Relaxed crystal structures

Cs2AgI (Fm-3m), relaxed in r2SCAN+rVV10:
{"group": "Fm-3m", "cell": {"a": 8.936}, "sites": [["Cs", "8c", 0.25, 0.25, 0.25], ["Ag", "4a", 0, 0, 0], ["I", "4b", 0.5, 0.5, 0.5]]}

CsAg (Pm-3m), relaxed in r2SCAN+rVV10:
{"group": "Pm-3m", "cell": {"a": 4.34}, "sites": [["Cs", "1a", 0, 0, 0], ["Ag", "1b", 0.5, 0.5, 0.5]]}

CsAgI2 (I-42d), relaxed in r2SCAN+rVV10:
{"group": "I-42d", "cell": {"a": 8.803, "c": 8.434}, "sites": [["Cs", "4b", 0, 0, 0.5], ["Ag", "4a", 0, 0, 0], ["I", "8d", 0.1661, 0.25, 0.125]]}

CsAgAt2 (Cmcm), relaxed in r2SCAN+rVV10:
{"group": "Cmcm", "cell": {"a": 4.958, "b": 21.561, "c": 6.397}, "sites": [["Cs", "4c", 0, 0.0849, 0.25], ["Ag", "4c", 0, 0.2982, 0.25], ["At", "4c", 0, 0.724, 0.25], ["At", "4c", 0, 0.4317, 0.25]]}

Fr2AgBi (Cmcm), relaxed in r2SCAN+rVV10:
{"group": "Cmcm", "cell": {"a": 11.961, "b": 8.453, "c": 7.021}, "sites": [["Fr", "8g", 0.1691, 0.6645, 0.25], ["Ag", "4a", 0, 0, 0], ["Bi", "4c", 0, 0.2526, 0.25]]}

Fr2AgBi (Cmcm), relaxed in r2SCANh:
{"group": "Cmcm", "cell": {"a": 12.118, "b": 8.541, "c": 7.182}, "sites": [["Fr", "8g", 0.1676, 0.666, 0.25], ["Ag", "4a", 0, 0, 0], ["Bi", "4c", 0, 0.2474, 0.25]]}

FrAgAt2 (P4/nmm), relaxed in r2SCAN+rVV10:
{"group": "P4/nmm", "origin": 2, "cell": {"a": 5.745, "c": 10.974}, "sites": [["Fr", "2c", 0.25, 0.25, 0.28], ["Ag", "2c", 0.25, 0.25, 0.9], ["At", "2a", 0.75, 0.25, 0], ["At", "2c", 0.25, 0.25, 0.64]]}

FrAgAt2 (P4/nmm), relaxed in r2SCAN:
{"group": "P4/nmm", "origin": 2, "cell": {"a": 5.834, "c": 11.162}, "sites": [["Fr", "2c", 0.25, 0.25, 0.283], ["Ag", "2c", 0.25, 0.25, 0.9037], ["At", "2a", 0.75, 0.25, 0], ["At", "2c", 0.25, 0.25, 0.646]]}

FrAgAt2 (I-4m2), relaxed in r2SCAN+rVV10:
{"group": "I-4m2", "cell": {"a": 4.823, "c": 15.282}, "sites": [["Fr", "2a", 0, 0, 0], ["Ag", "2c", 0, 0.5, 0.25], ["At", "4e", 0, 0, 0.3575]]}

FrAgAt2 (I4/mcm), relaxed in r2SCAN+rVV10:
{"group": "I4/mcm", "cell": {"a": 9.099, "c": 8.249}, "sites": [["Fr", "4a", 0, 0, 0.25], ["Ag", "4b", 0, 0.5, 0.25], ["At", "8h", 0.1662, 0.6662, 0]]}
